Relaxed surfaces of Lu2Ge2O7 (P41212)

Miller indices refer to the conventional cell with roughly a = 6.7 Å, c = 12.3 Å. A slab's termination, or an adsorbate's site, needn't be the most stable one. Unless it was free, the lattice is the bulk crystal's, which may come from another functional.

A (001) slab (16 Ge, 16 Lu and 56 O atoms), relaxed in r2SCAN with the first 38 atoms held:
88
Lattice="6.7254 0 0 0 13.4509 0 0 0 27.4753" pbc="T T F"
O 4.455 0.435 11.544
O 4.455 7.16 11.544
Lu 5.756 2.508 12.077
Ge 5.719 6.046 12.121
Lu 5.756 9.233 12.077
Ge 5.719 12.771 12.121
O 0.243 0.527 12.159
O 0.243 7.252 12.159
Lu 2.393 0.855 12.339
O 3.606 2.836 12.257
Ge 2.356 4.042 12.296
Lu 2.393 7.58 12.339
O 3.606 9.562 12.257
Ge 2.356 10.768 12.296
O 1.092 2.928 12.873
O 1.092 9.653 12.873
O 2.401 5.526 13.202
O 2.401 12.251 13.202
O 5.41 5.41 13.738
O 5.41 12.135 13.738
O 5.526 2.401 14.274
O 5.526 9.127 14.274
O 2.928 1.092 14.603
O 2.928 7.817 14.603
Lu 0.855 2.393 15.136
Lu 0.855 9.119 15.136
Ge 4.042 2.356 15.179
O 2.836 3.606 15.218
Ge 4.042 9.081 15.179
O 2.836 10.331 15.218
O 0.527 0.243 15.316
O 0.527 6.968 15.316
Ge 6.046 5.719 15.355
Lu 2.508 5.756 15.398
Ge 6.046 12.444 15.355
Lu 2.508 12.481 15.398
O 0.435 4.455 15.931
O 0.435 11.18 15.931
O 1.908 7.895 7.85
O 1.059 3.973 8.194
O 1.185 11.019 8.173
O 3.778 5.423 8.591
O 3.836 12.364 8.588
O 3.842 2.871 8.741
Ge 2.608 4.149 8.936
O 6.133 6.618 8.933
O 3.962 9.794 8.927
Lu 5.84 4.496 9.004
Lu 3.747 7.558 9.016
Ge 2.7 11.046 8.974
Lu 5.938 10.989 9.012
O 6.263 13.24 9.038
Ge 0.739 7.771 9.122
Lu 4.22 0.855 9.313
Ge 0.53 0.925 9.788
O 6.147 2.234 9.916
O 6.497 9.088 9.865
O 2.172 1.031 10.124
O 2.064 7.48 10.299
O 2.055 4.432 10.624
O 2.175 11.434 10.676
O 5.795 4.569 11.183
O 5.835 11.344 11.172
O 4.605 5.847 16.297
O 4.577 12.51 16.287
O 4.619 2.165 16.821
O 4.632 8.862 16.812
O 1.08 2.04 17.168
O 0.907 8.893 17.37
O 2.4 6.436 17.488
Ge 0.907 7.221 17.684
O 2.23 12.937 17.705
Lu 0.864 11.016 18.135
Ge 1.072 0.729 18.366
O 6.526 12.954 18.428
Ge 4.197 2.681 18.501
Lu 0.826 3.668 18.496
Lu 4.361 5.861 18.458
O 6.583 6.167 18.475
Ge 4.289 9.381 18.507
Lu 4.361 12.598 18.469
O 2.973 3.989 18.58
O 2.98 10.584 18.653
O 5.582 10.555 18.846
O 5.455 3.852 18.929
O 4.052 1.132 19.234
O 4.196 7.854 19.3
O 1.039 1.856 19.669

A (201) slab (32 Ge, 32 Lu and 112 O atoms), relaxed in r2SCAN with the first 66 atoms held:
176
Lattice="6.7254 0 0 0 25.3779 0 0 0 28.0774" pbc="T T F"
Ge 1.007 5.687 11.739
O 3.12 18.467 11.923
O 1.2 20.527 12.038
O 2.401 0.332 12.216
O 5.633 19.036 12.174
Ge 2.683 21.412 12.234
Ge 0.679 8.892 12.28
Lu 4.218 8.924 12.328
O 5.526 14.118 12.271
Lu 5.87 21.36 12.258
O 2.047 23.053 12.365
O 5.41 0.818 12.47
Lu 0.855 14.947 12.507
Lu 2.508 2.511 12.576
Ge 6.046 2.459 12.601
O 2.163 9.753 12.564
Ge 4.042 14.98 12.554
O 5.764 23.539 12.618
O 2.271 4.835 12.661
O 4.563 3.345 12.797
O 6.482 5.405 12.912
Ge 4.37 18.185 13.096
Lu 2.393 11.843 13.249
Lu 4.332 5.491 13.277
O 4.678 16.457 13.281
O 0.961 17.004 13.311
O 4.455 10.965 13.443
O 3.889 21.118 13.449
Ge 2.356 24.444 13.407
O 6.199 8.524 13.475
O 0.243 11.583 13.518
O 2.928 14.088 13.62
O 0.435 2.681 13.972
O 3.798 7.611 14.105
O 6.291 21.581 14.457
O 2.836 1.768 14.602
O 0.527 14.551 14.628
O 3.606 24.087 14.559
O 1.092 24.705 14.634
Ge 5.719 11.226 14.671
Lu 0.969 4.8 14.801
O 4.324 18.665 14.766
O 1.316 19.212 14.797
Lu 5.756 23.826 14.828
Ge 1.007 17.485 14.982
O 3.12 4.887 15.165
O 1.2 6.946 15.28
O 5.633 5.456 15.417
O 5.526 0.538 15.513
Ge 2.683 7.832 15.477
Lu 5.87 7.78 15.501
O 2.401 12.13 15.459
Ge 0.679 20.69 15.523
O 2.047 9.473 15.607
Lu 4.218 20.722 15.57
Lu 0.855 1.367 15.749
O 5.41 12.616 15.713
Ge 4.042 1.399 15.797
Lu 2.508 14.309 15.819
Ge 6.046 14.257 15.843
O 2.163 21.551 15.807
O 5.764 9.959 15.861
O 2.271 16.633 15.903
O 4.563 15.143 16.04
O 6.482 17.202 16.155
Ge 4.37 4.605 16.338
O 4.052 9.931 7.682
O 0.56 17.252 7.92
O 0.946 20.592 7.917
O 6.186 23.255 7.962
O 2.626 3.634 8.13
O 3.831 24.826 8.122
O 4.226 20.547 8.323
O 1.094 0.97 8.4
Ge 4.996 13.352 8.353
Lu 5.867 0.037 8.48
O 1.21 9.097 8.634
Ge 0.868 18.982 8.559
O 6.136 14.731 8.657
O 5.408 2.276 8.764
O 3.177 6.857 8.771
Ge 2.767 9.922 8.836
Ge 0.564 22.175 8.816
Lu 4.225 22.518 8.948
Lu 1.176 6.974 8.995
Lu 5.7 9.675 9.022
O 2.03 11.537 9.059
O 3.274 14.021 9.118
Ge 6.179 16.446 9.129
Lu 0.9 2.926 9.245
Ge 3.956 3.212 9.159
O 5.796 7.43 9.153
O 2.063 22.977 9.173
O 4.535 16.982 9.281
O 5.57 12.008 9.383
Lu 2.585 16.189 9.444
O 2.277 18.443 9.487
O 4.768 4.682 9.818
Ge 4.477 6.431 9.79
O 6.404 18.828 9.803
Lu 2.378 25.245 9.802
Lu 4.284 19.307 9.944
O 0.944 5.142 10.095
O 6.202 21.805 10.141
O 3.79 9.503 10.241
Ge 2.491 12.762 10.18
O 2.977 2.25 10.346
O 4.428 24.471 10.332
O 0.254 25.007 10.342
O 0.543 16.31 10.548
O 3.827 21.273 10.908
O 6.285 9.817 11.217
O 1.128 13.045 11.296
O 0.524 2.72 11.381
O 1.226 7.434 11.358
O 3.622 12.332 11.417
O 2.841 15.434 11.377
O 4.318 6.852 11.509
Ge 5.705 24.801 11.474
Lu 5.776 12.028 11.603
Lu 0.971 18.419 11.634
Lu 4.333 17.25 16.444
Lu 2.413 23.641 16.474
O 0.956 3.439 16.569
Ge 2.342 10.868 16.603
O 4.588 2.857 16.72
O 3.887 7.572 16.696
O 6.204 20.236 16.7
O 0.259 23.337 16.66
O 4.49 22.625 16.782
O 2.922 0.474 16.86
O 0.465 14.397 17.169
O 3.906 19.359 17.529
O 6.34 8.042 17.732
O 3.617 10.663 17.736
O 1.066 11.198 17.746
O 0.427 0.788 17.837
O 2.839 13.864 17.936
Ge 5.854 22.908 17.898
O 4.307 5.15 17.982
Lu 0.921 16.363 18.133
Ge 1.114 3.861 18.288
O 1.405 5.609 18.259
Lu 5.741 10.424 18.276
O 3.041 16.841 18.274
O 5.64 17.227 18.591
Lu 5.948 19.48 18.634
O 2.207 23.661 18.695
Lu 4.262 7.366 18.832
O 1.173 18.688 18.796
O 2.433 2.862 18.925
Ge 0.594 7.079 18.919
O 5.426 12.692 18.904
Ge 2.816 19.224 18.948
O 6.637 21.648 18.96
O 5.393 24.132 19.018
Lu 2.337 0.616 19.055
Lu 4.539 3.317 19.082
Lu 0.863 13.152 19.129
Ge 6.13 0.369 19.241
O 6.539 3.434 19.306
O 2.045 8.016 19.313
Ge 3.926 13.494 19.261
O 4.572 1.194 19.443
O 2.773 20.938 19.421
Ge 4.231 16.688 19.518
Lu 2.504 10.254 19.598
O 4.457 9.322 19.677
Ge 1.634 22.318 19.724
O 0.864 15.122 19.754
O 5.988 6.657 19.947
O 0.468 10.843 19.955
O 2.824 12.414 20.116
O 4.308 15.077 20.16
O 3.922 18.417 20.158
O 0.689 0.36 20.395

A (100) slab (16 Ge, 16 Lu and 56 O atoms), relaxed in r2SCAN:
88
Lattice="6.7254 0 0 0 12.2353 0 0 0 29.8696" pbc="T T F"
O 6.086 10.614 7.572
O 0.372 6.528 7.876
O 2.191 11.51 8.59
Ge 0.711 10.491 8.665
O 1.64 9.016 8.842
Lu 4.468 10.967 8.885
Ge 0.889 7.414 9.158
O 0.176 1.417 9.395
O 4.308 0.747 9.557
Lu 2.159 1.164 9.554
O 0.754 4.342 9.789
O 6.375 10.825 10.086
O 2.204 6.917 10.43
Ge 5.634 1.421 10.52
O 6.414 7.785 10.477
O 4.613 5.489 10.666
Ge 6.126 4.568 10.819
O 3.899 9.962 10.841
Lu 4.31 7.638 10.911
Lu 2.473 4.755 10.976
O 2.554 2.565 11.161
O 5.365 3.012 11.236
O 2.219 0.065 11.674
O 5.742 0.495 12.016
Ge 2.754 10.607 12.085
O 0.354 5.265 12.206
Lu 5.929 10.544 12.178
Lu 0.953 7.515 12.338
O 1.269 9.745 12.265
Ge 2.418 1.629 12.612
O 3.141 7.618 12.779
O 5.625 8.292 12.868
O 2.812 4.573 13.095
O 3.895 10.671 13.384
O 1.098 2.186 13.637
O 3.609 1.504 13.846
Lu 5.776 1.381 14.029
Ge 4.386 7.714 13.998
O 5.501 3.571 14.26
Lu 0.808 4.47 14.274
Ge 4.035 4.504 14.335
O 6.294 11.378 14.278
O 0.935 6.639 14.43
O 4.699 6.106 14.649
O 1.337 9.188 15.221
O 4.298 8.655 15.439
Ge 0.672 10.79 15.535
O 2.931 3.916 15.591
Lu 4.171 10.825 15.595
O 2.139 11.723 15.61
Lu 2.413 1.677 15.841
Ge 1.024 7.58 15.872
O 0.246 1.555 16.024
O 4.461 0.872 16.233
O 0.532 4.623 16.485
O 6.175 10.721 16.774
O 2.263 7.002 17.002
O 6.503 7.676 17.09
Ge 5.781 1.43 17.258
Lu 4.316 7.779 17.531
O 4.632 5.549 17.605
Lu 2.566 4.75 17.692
O 3.716 10.029 17.664
Ge 6.117 4.688 17.784
O 2.38 2.563 17.854
O 5.582 2.993 18.196
O 2.002 0.047 18.633
O 5.917 0.494 18.709
Lu 5.836 10.539 18.894
O 0.536 5.332 19.029
Lu 0.947 7.656 18.959
Ge 2.763 10.726 19.051
O 1.25 9.805 19.203
Ge 2.271 1.638 19.35
O 3.052 7.509 19.393
O 5.567 8.377 19.439
O 3.013 4.469 19.783
O 4.117 10.952 20.08
Lu 5.522 1.895 20.315
O 0.945 2.312 20.312
O 3.539 1.642 20.475
Ge 4.252 7.88 20.712
Lu 1.106 4.327 20.985
O 5.003 6.278 21.027
Ge 4.073 4.803 21.205
O 5.554 3.784 21.279
O 3.735 8.766 21.994
O 2.724 4.68 22.297
